Relaxed structures from a DFT study of Nb on Cu's site at the extrinsic stacking fault on (111) in Cu (Fm-3m)

They can include metastable forms and reference structures, such as a clean host or a free molecule. Learned potentials proposed many of the starting structures, and made any amorphous part.

A guest at one site (Cu155Nb), relaxed in r2SCAN:
156
Lattice="7.5852 -4.3793 0 0 8.7586 0 0 0 26.8477" pbc="T T T"
Cu 5.057 -2.92 2.053
Cu 1.264 -0.729 2.05
Cu 3.793 -0.729 2.05
Cu 6.321 -0.73 2.052
Cu 0.001 1.459 2.05
Cu 2.528 1.46 2.056
Cu 5.056 1.459 2.05
Cu 1.265 3.649 2.05
Cu 3.792 3.649 2.05
Cu 6.321 3.649 2.052
Cu 0 5.839 2.053
Cu 2.528 5.839 2.052
Cu 6.323 -3.647 4.11
Cu 2.528 -1.459 4.112
Cu 5.054 -1.459 4.11
Cu 1.263 0.729 4.111
Cu 3.794 0.729 4.111
Cu 6.319 0.732 4.11
Cu 0.001 2.919 4.112
Cu 2.528 2.921 4.111
Cu 5.056 2.919 4.112
Cu 1.263 5.107 4.11
Cu 3.794 5.107 4.11
Cu 0.003 7.299 4.11
Cu 6.316 -2.186 6.171
Cu 0.002 0.001 6.169
Cu 2.528 -0.001 6.17
Cu 5.055 0.001 6.169
Cu 7.58 0.003 6.171
Cu 1.263 2.19 6.17
Cu 3.793 2.19 6.17
Cu 6.326 2.193 6.171
Cu 2.528 4.377 6.169
Cu 5.062 4.382 6.171
Cu 1.265 6.563 6.171
Cu 3.792 6.563 6.171
Cu 5.057 -2.92 8.24
Cu 7.574 -2.915 8.219
Cu 3.794 -0.741 8.219
Cu 6.317 -0.728 8.241
Cu 2.528 1.46 8.228
Cu 5.068 1.464 8.219
Cu 1.255 3.657 8.219
Cu 3.802 3.657 8.219
Cu 6.325 3.652 8.241
Cu 0 5.839 8.24
Cu 2.528 5.835 8.241
Cu 1.263 8.017 8.219
Cu 5.07 -1.467 10.306
Cu 2.528 -1.445 10.309
Cu 1.23 0.71 10.258
Cu 3.826 0.71 10.258
Cu 6.334 0.722 10.306
Cu 0.013 2.912 10.309
Cu 5.044 2.912 10.309
Cu 7.572 2.912 10.306
Cu 2.528 2.959 10.258
Cu 1.264 5.125 10.306
Cu 3.792 5.125 10.306
Cu 6.308 5.101 10.306
Cu 5.057 -2.92 12.387
Cu 7.528 -2.92 12.387
Cu 3.821 -0.78 12.387
Cu 6.321 -0.73 12.387
Nb 2.528 1.46 12.387
Cu 5.114 1.46 12.387
Cu 6.321 3.649 12.387
Cu 1.235 3.699 12.387
Cu 3.821 3.699 12.387
Cu 0 5.839 12.387
Cu 2.528 5.839 12.387
Cu 1.235 7.979 12.387
Cu 6.308 -2.182 14.467
Cu 0.013 0.007 14.464
Cu 2.528 -0.039 14.515
Cu 5.044 0.007 14.464
Cu 7.572 0.008 14.467
Cu 1.23 2.209 14.515
Cu 3.826 2.209 14.515
Cu 6.334 2.198 14.467
Cu 2.528 4.365 14.464
Cu 5.07 4.387 14.467
Cu 1.264 6.554 14.467
Cu 3.792 6.554 14.467
Cu 5.057 -2.92 16.533
Cu 6.325 -0.732 16.532
Cu 2.528 1.46 16.545
Cu 6.317 3.647 16.532
Cu 0 5.839 16.533
Cu 2.528 5.843 16.532
Cu 7.574 -2.924 16.554
Cu 3.802 -0.737 16.554
Cu 5.068 1.455 16.554
Cu 1.263 3.661 16.554
Cu 3.794 3.661 16.554
Cu 1.255 8.022 16.554
Cu 2.528 -1.457 18.604
Cu 5.062 -1.462 18.603
Cu 1.263 0.729 18.603
Cu 3.793 0.729 18.603
Cu 6.326 0.726 18.603
Cu 0.002 2.918 18.604
Cu 2.528 2.92 18.603
Cu 5.055 2.918 18.604
Cu 7.58 2.917 18.603
Cu 1.265 5.115 18.603
Cu 3.792 5.115 18.603
Cu 6.316 5.106 18.603
Cu 3.794 -2.187 20.663
Cu 6.323 -2.192 20.663
Cu 0.001 0.001 20.661
Cu 2.528 -0.001 20.662
Cu 5.056 0.001 20.661
Cu 1.263 2.19 20.662
Cu 3.794 2.19 20.662
Cu 6.319 2.188 20.663
Cu 0.003 4.379 20.663
Cu 2.528 4.378 20.661
Cu 5.054 4.379 20.663
Cu 1.263 6.571 20.663
Cu 5.057 -2.92 22.72
Cu 1.265 -0.73 22.723
Cu 3.792 -0.73 22.723
Cu 6.321 -0.73 22.721
Cu 0.001 1.46 22.723
Cu 2.528 1.46 22.717
Cu 5.056 1.46 22.723
Cu 1.264 3.649 22.723
Cu 3.793 3.649 22.723
Cu 6.321 3.649 22.721
Cu 0 5.839 22.72
Cu 2.528 5.839 22.721
Cu 6.32 -3.649 24.78
Cu 2.528 -1.459 24.783
Cu 5.056 -1.461 24.78
Cu 1.265 0.73 24.779
Cu 3.792 0.73 24.779
Cu 6.322 0.731 24.78
Cu 0.001 2.919 24.783
Cu 2.528 2.919 24.779
Cu 5.056 2.919 24.783
Cu 1.263 5.109 24.78
Cu 3.794 5.109 24.78
Cu 0 7.298 24.78
Cu 3.794 -2.19 26.841
Cu 6.32 -2.19 26.841
Cu 0.001 0 26.837
Cu 2.528 0.001 26.841
Cu 5.056 0 26.837
Cu 1.265 2.189 26.841
Cu 3.792 2.189 26.841
Cu 6.322 2.189 26.841
Cu 0 4.38 26.841
Cu 2.528 4.378 26.837
Cu 5.056 4.38 26.841
Cu 1.263 6.569 26.841

A guest at one site (Cu155Nb), relaxed in r2SCAN:
156
Lattice="7.5852 -4.3793 0 0 8.7586 0 0 0 26.8477" pbc="T T T"
Cu 7.583 -2.918 2.043
Cu 3.788 -0.728 2.043
Cu 6.322 -0.729 2.046
Cu 2.531 1.461 2.043
Cu 5.057 1.459 2.046
Cu 7.584 1.46 2.046
Cu 1.264 3.645 2.043
Cu 3.792 3.65 2.046
Cu 6.325 3.652 2.043
Cu 2.529 5.839 2.046
Cu 5.057 5.838 2.046
Cu 1.264 8.026 2.043
Cu 6.319 -3.647 4.105
Cu 5.047 -1.454 4.097
Cu 7.582 -1.459 4.105
Cu 1.264 0.73 4.091
Cu 3.795 0.732 4.105
Cu 6.321 0.73 4.111
Cu 2.531 2.92 4.105
Cu 5.066 2.925 4.097
Cu 1.264 5.098 4.097
Cu 3.793 5.109 4.111
Cu 0.001 7.296 4.105
Cu 2.528 7.296 4.105
Cu 6.301 -2.178 6.146
Cu 2.529 -0.001 6.149
Cu 1.264 2.191 6.149
Cu 3.813 2.201 6.146
Cu 7.584 4.379 6.149
Cu 1.264 6.545 6.146
Cu 3.785 -2.185 6.176
Cu 5.049 0.004 6.176
Cu 6.329 2.195 6.176
Cu 0 4.37 6.176
Cu 2.528 4.37 6.176
Cu 5.065 4.384 6.176
Cu 5.041 -2.905 8.233
Cu 7.554 -2.902 8.177
Cu 6.3 -0.723 8.233
Cu 2.559 1.478 8.177
Cu 5.073 1.474 8.233
Cu 3.813 3.656 8.233
Cu 0.005 5.818 8.233
Cu 2.524 5.818 8.233
Cu 1.264 7.993 8.177
Cu 3.77 -0.717 8.253
Cu 1.264 3.624 8.253
Cu 6.343 3.662 8.253
Cu 5.041 -1.451 10.319
Cu 7.538 -1.421 10.32
Nb 1.264 0.73 10.319
Cu 6.321 0.73 10.318
Cu 3.85 0.751 10.32
Cu 5.073 2.929 10.319
Cu 7.575 2.859 10.32
Cu 2.576 2.959 10.32
Cu 1.264 5.091 10.319
Cu 3.793 5.109 10.318
Cu 6.263 5.131 10.32
Cu 2.539 7.238 10.32
Cu 5.041 -2.904 12.403
Cu 3.77 -0.717 12.385
Cu 6.3 -0.723 12.403
Cu 5.073 1.475 12.403
Cu 1.264 3.623 12.385
Cu 3.814 3.656 12.403
Cu 6.344 3.662 12.385
Cu 0.005 5.817 12.403
Cu 2.523 5.817 12.403
Cu 7.554 -2.902 12.459
Cu 2.559 1.478 12.459
Cu 1.264 7.993 12.459
Cu 3.786 -2.186 14.466
Cu 6.301 -2.178 14.495
Cu 0 0 14.491
Cu 2.529 0 14.491
Cu 5.05 0.004 14.466
Cu 1.264 2.19 14.491
Cu 3.813 2.201 14.495
Cu 6.328 2.193 14.466
Cu 0 4.372 14.466
Cu 2.528 4.372 14.466
Cu 5.063 4.383 14.466
Cu 1.264 6.546 14.495
Cu 7.583 -2.918 16.545
Cu 3.796 -0.732 16.541
Cu 6.321 -0.724 16.543
Cu 2.53 1.461 16.545
Cu 5.062 1.457 16.543
Cu 7.58 1.457 16.543
Cu 6.318 3.647 16.541
Cu 1.264 3.653 16.541
Cu 3.793 3.656 16.543
Cu 2.534 5.836 16.543
Cu 5.051 5.836 16.543
Cu 1.264 8.027 16.545
Cu 6.321 -3.65 18.6
Cu 2.529 -1.46 18.6
Cu 5.058 -1.461 18.596
Cu 1.264 0.73 18.599
Cu 3.793 0.73 18.6
Cu 6.321 0.73 18.607
Cu 0 2.92 18.6
Cu 2.528 2.92 18.6
Cu 5.055 2.919 18.596
Cu 1.264 5.111 18.596
Cu 3.793 5.109 18.607
Cu 0 7.299 18.6
Cu 3.794 -2.189 20.659
Cu 6.32 -2.189 20.66
Cu 0.001 0 20.658
Cu 2.528 0 20.658
Cu 5.056 -0.002 20.659
Cu 1.264 2.189 20.658
Cu 3.793 2.19 20.66
Cu 6.32 2.191 20.659
Cu 0.002 4.38 20.659
Cu 2.527 4.38 20.659
Cu 5.057 4.378 20.659
Cu 1.264 6.568 20.66
Cu 1.264 -0.73 22.717
Cu 3.792 -0.729 22.716
Cu 6.322 -0.728 22.717
Cu 0 1.46 22.717
Cu 2.528 1.46 22.717
Cu 5.058 1.458 22.717
Cu 7.583 1.46 22.717
Cu 1.264 3.648 22.716
Cu 6.322 3.65 22.716
Cu 3.792 3.651 22.717
Cu 2.53 5.839 22.717
Cu 5.056 5.837 22.717
Cu 6.321 -3.65 24.776
Cu 2.529 -1.459 24.776
Cu 5.056 -1.459 24.771
Cu 1.264 0.73 24.775
Cu 3.792 0.729 24.776
Cu 6.321 0.73 24.779
Cu 0.001 2.92 24.776
Cu 2.528 2.92 24.776
Cu 5.057 2.92 24.771
Cu 1.264 5.109 24.771
Cu 3.793 5.109 24.779
Cu -0.001 7.299 24.776
Cu 3.794 -2.189 26.835
Cu 6.32 -2.189 26.831
Cu 0.001 0 26.833
Cu 2.528 0 26.833
Cu 5.057 -0.002 26.835
Cu 1.264 2.189 26.833
Cu 3.793 2.19 26.831
Cu 6.32 2.191 26.835
Cu 0.002 4.38 26.835
Cu 2.527 4.38 26.835
Cu 5.057 4.378 26.835
Cu 1.264 6.568 26.831

A guest at one site (Cu155Nb), relaxed in r2SCAN:
156
Lattice="7.5852 -4.3793 0 0 8.7586 0 0 0 26.8477" pbc="T T T"
Cu 5.057 -2.92 2.047
Cu 7.584 -2.917 2.044
Cu 3.791 -0.732 2.044
Cu 6.312 -0.725 2.035
Cu 2.528 1.46 2.032
Cu 5.058 1.462 2.044
Cu 1.262 3.65 2.044
Cu 3.795 3.65 2.044
Cu 6.33 3.655 2.035
Cu 0 5.839 2.047
Cu 2.528 5.829 2.035
Cu 1.265 8.026 2.044
Cu 6.327 -3.646 4.112
Cu 5.051 -1.457 4.112
Cu 7.566 -1.449 4.088
Cu 1.264 0.73 4.092
Cu 3.793 0.73 4.092
Cu 6.315 0.733 4.112
Cu 2.528 2.92 4.092
Cu 5.076 2.931 4.088
Cu 1.264 5.102 4.112
Cu 3.793 5.102 4.112
Cu 0.006 7.302 4.112
Cu 2.528 7.276 4.088
Cu 2.528 -0.036 6.125
Cu 1.233 2.208 6.125
Cu 3.824 2.208 6.125
Cu 6.307 -2.18 6.172
Cu 0.012 0.007 6.183
Cu 5.045 0.007 6.183
Cu 7.57 0.007 6.172
Cu 6.335 2.199 6.172
Cu 2.528 4.365 6.183
Cu 5.072 4.386 6.172
Cu 1.266 6.552 6.172
Cu 3.791 6.552 6.172
Cu 5.057 -2.92 8.248
Cu 0 5.839 8.248
Cu 7.527 -2.918 8.25
Cu 3.821 -0.781 8.25
Cu 6.32 -0.73 8.251
Nb 2.528 1.46 8.258
Cu 5.115 1.461 8.25
Cu 6.321 3.65 8.251
Cu 1.234 3.699 8.25
Cu 3.822 3.699 8.25
Cu 2.528 5.838 8.251
Cu 1.236 7.978 8.25
Cu 5.07 -1.468 10.333
Cu 2.528 -1.446 10.329
Cu 6.335 0.722 10.333
Cu 0.012 2.912 10.329
Cu 5.045 2.912 10.329
Cu 7.572 2.911 10.333
Cu 1.264 5.125 10.333
Cu 3.793 5.125 10.333
Cu 6.307 5.102 10.333
Cu 1.23 0.71 10.382
Cu 3.827 0.71 10.382
Cu 2.528 2.959 10.382
Cu 5.057 -2.92 12.398
Cu 7.574 -2.915 12.419
Cu 3.794 -0.742 12.419
Cu 6.318 -0.728 12.396
Cu 2.528 1.46 12.409
Cu 5.068 1.464 12.419
Cu 1.255 3.657 12.419
Cu 3.802 3.657 12.419
Cu 6.324 3.651 12.396
Cu 0 5.839 12.398
Cu 2.528 5.835 12.396
Cu 1.262 8.017 12.419
Cu 6.316 -2.185 14.472
Cu 0.002 0.001 14.472
Cu 2.528 0 14.471
Cu 5.054 0.001 14.472
Cu 7.579 0.003 14.472
Cu 1.264 2.19 14.471
Cu 3.793 2.19 14.471
Cu 6.326 2.194 14.472
Cu 2.528 4.377 14.472
Cu 5.063 4.382 14.472
Cu 1.265 6.562 14.472
Cu 3.792 6.562 14.472
Cu 5.057 -2.92 16.539
Cu 1.265 -0.731 16.535
Cu 3.792 -0.731 16.535
Cu 6.32 -0.729 16.533
Cu 0 1.461 16.535
Cu 2.528 1.46 16.535
Cu 5.057 1.461 16.535
Cu 1.263 3.649 16.535
Cu 3.793 3.649 16.535
Cu 6.322 3.65 16.533
Cu 0 5.839 16.539
Cu 2.528 5.838 16.533
Cu 6.321 -3.65 18.593
Cu 5.057 -1.459 18.593
Cu 7.584 -1.459 18.594
Cu 1.264 0.73 18.593
Cu 3.793 0.73 18.593
Cu 6.321 0.729 18.593
Cu 2.528 2.92 18.593
Cu 5.058 2.92 18.594
Cu 1.265 5.109 18.593
Cu 3.792 5.109 18.593
Cu -0.001 7.299 18.593
Cu 2.528 7.298 18.594
Cu 3.794 -2.189 20.653
Cu 6.32 -2.191 20.653
Cu 0.001 0 20.653
Cu 2.528 0 20.651
Cu 5.056 0 20.653
Cu 1.264 2.19 20.651
Cu 3.793 2.19 20.651
Cu 6.322 2.188 20.653
Cu 0.001 4.381 20.653
Cu 2.528 4.378 20.653
Cu 5.056 4.381 20.653
Cu 1.262 6.569 20.653
Cu 5.057 -2.92 22.715
Cu 1.264 -0.73 22.712
Cu 3.793 -0.73 22.712
Cu 6.321 -0.73 22.708
Cu 0 1.459 22.712
Cu 2.528 1.46 22.709
Cu 5.057 1.459 22.712
Cu 1.265 3.649 22.712
Cu 3.792 3.649 22.712
Cu 6.321 3.649 22.708
Cu 0 5.839 22.715
Cu 2.528 5.839 22.708
Cu 5.058 -1.459 24.772
Cu 7.584 -1.459 24.769
Cu 1.266 0.731 24.77
Cu 3.791 0.731 24.77
Cu 6.321 0.728 24.772
Cu 2.528 2.918 24.77
Cu 5.058 2.92 24.769
Cu 7.584 2.921 24.772
Cu 1.266 5.11 24.772
Cu 3.791 5.11 24.772
Cu 6.321 5.108 24.772
Cu 2.528 7.298 24.769
Cu 3.793 -2.189 26.831
Cu 6.321 -2.19 26.831
Cu 0.004 0.002 26.829
Cu 2.528 -0.002 26.829
Cu 5.053 0.002 26.829
Cu 1.262 2.191 26.829
Cu 3.794 2.191 26.829
Cu 6.321 2.189 26.831
Cu 0 4.379 26.831
Cu 2.528 4.375 26.829
Cu 5.056 4.379 26.831
Cu 1.264 6.569 26.831

A guest at one site (Cu155Nb), relaxed in r2SCAN:
156
Lattice="7.5852 -4.3793 0 0 8.7586 0 0 0 26.8477" pbc="T T T"
Cu 5.057 -2.92 2.059
Cu 7.527 -2.919 2.059
Cu 3.821 -0.78 2.059
Cu 6.321 -0.73 2.059
Nb 2.528 1.46 2.059
Cu 5.115 1.46 2.059
Cu 6.321 3.649 2.059
Cu 1.235 3.7 2.059
Cu 3.822 3.7 2.059
Cu 0 5.839 2.059
Cu 2.528 5.839 2.059
Cu 1.235 7.978 2.059
Cu 5.072 -1.467 4.138
Cu 2.528 -1.446 4.128
Cu 6.335 0.72 4.138
Cu 0.012 2.913 4.128
Cu 5.045 2.913 4.128
Cu 7.57 2.912 4.138
Cu 1.266 5.126 4.138
Cu 3.791 5.126 4.138
Cu 6.307 5.099 4.138
Cu 1.232 0.712 4.187
Cu 3.824 0.712 4.187
Cu 2.528 2.956 4.187
Cu 3.793 -2.183 6.199
Cu 6.327 -2.193 6.199
Cu 2.528 0 6.219
Cu 5.077 -0.011 6.223
Cu 1.264 2.19 6.219
Cu 3.793 2.19 6.219
Cu 6.315 2.186 6.199
Cu 0.006 4.376 6.199
Cu 2.528 4.402 6.223
Cu 5.051 4.376 6.199
Cu 7.565 4.368 6.223
Cu 1.264 6.576 6.199
Cu 5.057 -2.92 8.263
Cu 7.584 -2.922 8.265
Cu 3.795 -0.73 8.265
Cu 6.33 -0.735 8.275
Cu 2.528 1.46 8.276
Cu 5.058 1.458 8.265
Cu 6.312 3.644 8.275
Cu 1.265 3.652 8.265
Cu 3.792 3.652 8.265
Cu 0 5.839 8.263
Cu 2.528 5.85 8.275
Cu 1.262 8.028 8.265
Cu 6.321 -3.649 10.331
Cu 2.528 -1.455 10.333
Cu 5.057 -1.46 10.331
Cu 1.262 0.729 10.331
Cu 3.794 0.729 10.331
Cu 6.321 0.73 10.331
Cu 0.005 2.917 10.333
Cu 2.528 2.922 10.331
Cu 5.052 2.917 10.333
Cu 1.264 5.109 10.331
Cu 3.793 5.109 10.331
Cu 0 7.299 10.331
Cu 5.057 -2.92 12.392
Cu 1.263 -0.729 12.396
Cu 3.794 -0.729 12.396
Cu 6.323 -0.731 12.394
Cu 0 1.458 12.396
Cu 2.528 1.46 12.39
Cu 5.057 1.458 12.396
Cu 6.319 3.648 12.394
Cu 1.265 3.65 12.396
Cu 3.791 3.65 12.396
Cu 0 5.839 12.392
Cu 2.528 5.841 12.394
Cu 3.794 -2.189 14.457
Cu 6.32 -2.191 14.457
Cu 0 0 14.457
Cu 2.528 0 14.456
Cu 5.057 0 14.457
Cu 1.264 2.19 14.456
Cu 3.793 2.19 14.456
Cu 6.322 2.188 14.457
Cu 0.001 4.381 14.457
Cu 2.528 4.38 14.457
Cu 5.056 4.381 14.457
Cu 1.262 6.569 14.457
Cu 5.057 -2.92 16.524
Cu 1.264 -0.73 16.521
Cu 3.793 -0.73 16.521
Cu 6.321 -0.73 16.517
Cu 0 1.459 16.521
Cu 2.528 1.46 16.518
Cu 5.057 1.459 16.521
Cu 1.265 3.65 16.521
Cu 3.792 3.65 16.521
Cu 6.321 3.649 16.517
Cu 0 5.839 16.524
Cu 2.528 5.839 16.517
Cu 5.058 -1.459 18.579
Cu 7.584 -1.459 18.577
Cu 1.266 0.731 18.577
Cu 3.791 0.731 18.577
Cu 6.321 0.728 18.579
Cu 2.528 2.918 18.577
Cu 5.058 2.92 18.577
Cu 7.584 2.921 18.579
Cu 1.266 5.11 18.579
Cu 3.791 5.11 18.579
Cu 6.321 5.107 18.579
Cu 2.528 7.298 18.577
Cu 3.793 -2.189 20.639
Cu 6.321 -2.19 20.639
Cu 0.004 0.002 20.636
Cu 2.528 -0.002 20.637
Cu 5.053 0.002 20.636
Cu 1.262 2.191 20.637
Cu 3.795 2.191 20.637
Cu 6.321 2.189 20.639
Cu 0.001 4.379 20.639
Cu 2.528 4.375 20.636
Cu 5.056 4.379 20.639
Cu 1.264 6.569 20.639
Cu 5.057 -2.92 22.702
Cu 7.584 -2.917 22.699
Cu 3.791 -0.732 22.699
Cu 6.312 -0.725 22.69
Cu 2.528 1.46 22.687
Cu 5.058 1.462 22.699
Cu 1.262 3.649 22.699
Cu 3.795 3.649 22.699
Cu 6.33 3.655 22.69
Cu 0 5.839 22.702
Cu 2.528 5.828 22.69
Cu 1.265 8.026 22.699
Cu 7.565 -1.448 24.742
Cu 1.264 0.73 24.747
Cu 3.793 0.73 24.747
Cu 2.528 2.92 24.747
Cu 5.077 2.931 24.742
Cu 2.528 7.276 24.742
Cu 6.327 -3.646 24.767
Cu 5.051 -1.457 24.767
Cu 6.315 0.734 24.767
Cu 1.264 5.102 24.767
Cu 3.793 5.102 24.767
Cu 0.006 7.302 24.767
Cu 6.307 -2.18 26.827
Cu 0.012 0.007 26.838
Cu 2.528 -0.037 26.778
Cu 5.044 0.007 26.838
Cu 7.569 0.007 26.827
Cu 1.232 2.208 26.778
Cu 3.825 2.208 26.778
Cu 6.335 2.2 26.827
Cu 2.528 4.365 26.838
Cu 5.072 4.387 26.827
Cu 1.266 6.552 26.827
Cu 3.791 6.552 26.827

A guest at one site (Cu155Nb), relaxed in r2SCAN:
156
Lattice="7.5852 -4.3793 0 0 8.7586 0 0 0 26.8477" pbc="T T T"
Cu 5.069 -2.927 2.064
Cu 1.296 -0.748 2.123
Cu 3.807 -0.74 2.074
Cu 6.322 -0.713 2.074
Cu 0 1.497 2.123
Cu 2.516 1.453 2.064
Cu 5.041 1.452 2.074
Cu 3.778 3.64 2.074
Cu 6.289 3.631 2.123
Cu 1.263 3.667 2.074
Cu 2.544 5.832 2.074
Cu 0 5.853 2.064
Cu 5.063 -1.463 4.134
Cu 3.787 0.726 4.134
Cu 6.321 0.737 4.134
Cu 2.522 2.916 4.134
Cu 1.265 5.116 4.134
Cu 3.798 5.105 4.134
Cu 6.321 -3.649 4.155
Cu 2.548 -1.471 4.159
Cu 1.264 0.73 4.155
Cu 0 2.943 4.159
Cu 5.037 2.908 4.159
Cu 0 7.299 4.155
Cu 3.802 -2.195 6.211
Cu 6.322 -2.187 6.202
Cu 0 0 6.214
Cu 2.53 -0.002 6.202
Cu 5.057 0 6.199
Cu 1.263 2.192 6.202
Cu 3.783 2.184 6.211
Cu 6.318 2.19 6.202
Cu 0 4.39 6.211
Cu 2.528 4.379 6.199
Cu 5.055 4.377 6.202
Cu 1.267 6.569 6.202
Cu 5.061 -2.922 8.264
Cu 1.266 -0.731 8.263
Cu 3.793 -0.729 8.262
Cu 6.32 -0.73 8.262
Cu 0 1.462 8.263
Cu 2.524 1.457 8.264
Cu 5.057 1.459 8.262
Cu 1.265 3.649 8.262
Cu 6.319 3.648 8.263
Cu 3.793 3.65 8.262
Cu 0 5.844 8.264
Cu 2.528 5.839 8.262
Cu 6.323 -3.65 10.328
Cu 2.53 -1.461 10.328
Cu 5.056 -1.461 10.326
Cu 1.262 0.729 10.328
Cu 3.792 0.732 10.326
Cu 6.323 0.73 10.326
Cu 0 2.921 10.328
Cu 2.53 2.918 10.326
Cu 5.055 2.919 10.328
Cu 1.262 5.109 10.326
Cu 3.793 5.111 10.326
Cu 0 7.301 10.328
Cu 5.058 -2.92 12.39
Cu 1.265 -0.73 12.389
Cu 3.793 -0.728 12.389
Cu 6.319 -0.73 12.389
Cu 0 1.46 12.389
Cu 2.527 1.459 12.39
Cu 5.058 1.458 12.389
Cu 1.266 3.649 12.389
Cu 6.321 3.649 12.389
Cu 3.792 3.651 12.389
Cu 0 5.841 12.39
Cu 2.527 5.837 12.389
Cu 3.793 -2.19 14.447
Cu 0 0 14.449
Cu 3.792 2.19 14.447
Cu 0 4.379 14.447
Cu 6.322 -2.189 14.453
Cu 2.528 -0.001 14.453
Cu 5.057 0 14.455
Cu 1.264 2.19 14.453
Cu 6.32 2.19 14.453
Cu 2.528 4.379 14.455
Cu 5.057 4.379 14.453
Cu 1.265 6.569 14.453
Cu 5.056 -2.919 16.514
Cu 1.263 -0.729 16.514
Cu 3.792 -0.732 16.516
Cu 6.323 -0.729 16.516
Cu 0 1.458 16.514
Cu 2.529 1.46 16.514
Cu 5.055 1.461 16.516
Cu 3.793 3.648 16.516
Cu 1.263 3.65 16.516
Cu 6.322 3.65 16.514
Cu 0 5.838 16.514
Cu 2.53 5.84 16.516
Cu 6.319 -3.648 18.573
Cu 2.524 -1.457 18.572
Cu 5.057 -1.46 18.574
Cu 1.266 0.731 18.573
Cu 3.792 0.729 18.574
Cu 6.32 0.73 18.574
Cu 0 2.915 18.572
Cu 2.528 2.92 18.574
Cu 5.061 2.922 18.572
Cu 1.265 5.11 18.574
Cu 3.793 5.109 18.574
Cu 0 7.297 18.573
Cu 3.783 -2.184 20.626
Cu 6.318 -2.19 20.635
Cu 0 0 20.623
Cu 2.53 0.002 20.635
Cu 5.057 0 20.638
Cu 1.267 2.19 20.635
Cu 3.802 2.195 20.626
Cu 6.322 2.187 20.635
Cu 0 4.369 20.626
Cu 2.528 4.379 20.638
Cu 5.055 4.382 20.635
Cu 1.263 6.567 20.635
Cu 5.037 -2.908 22.678
Cu 1.264 -0.73 22.682
Cu 3.787 -0.726 22.702
Cu 6.321 -0.737 22.702
Cu 0 1.46 22.682
Cu 2.548 1.471 22.678
Cu 5.063 1.463 22.702
Cu 1.265 3.642 22.702
Cu 6.321 3.649 22.682
Cu 3.798 3.653 22.702
Cu 0 5.816 22.678
Cu 2.522 5.842 22.702
Cu 6.289 -3.631 24.714
Cu 1.296 0.748 24.714
Cu 0 7.262 24.714
Cu 2.516 -1.453 24.773
Cu 5.041 -1.452 24.763
Cu 3.807 0.74 24.763
Cu 6.322 0.713 24.763
Cu 0 2.905 24.773
Cu 2.544 2.927 24.763
Cu 5.069 2.927 24.773
Cu 1.263 5.092 24.763
Cu 3.778 5.119 24.763
Cu 3.793 -2.19 26.842
Cu 6.292 -2.139 26.842
Nb 0 0 26.843
Cu 2.586 0 26.842
Cu 5.057 0 26.842
Cu 6.292 2.14 26.842
Cu 1.293 2.24 26.842
Cu 3.792 2.19 26.842
Cu 0 4.38 26.842
Cu 2.528 4.379 26.842
Cu 4.999 4.379 26.842
Cu 1.293 6.519 26.842
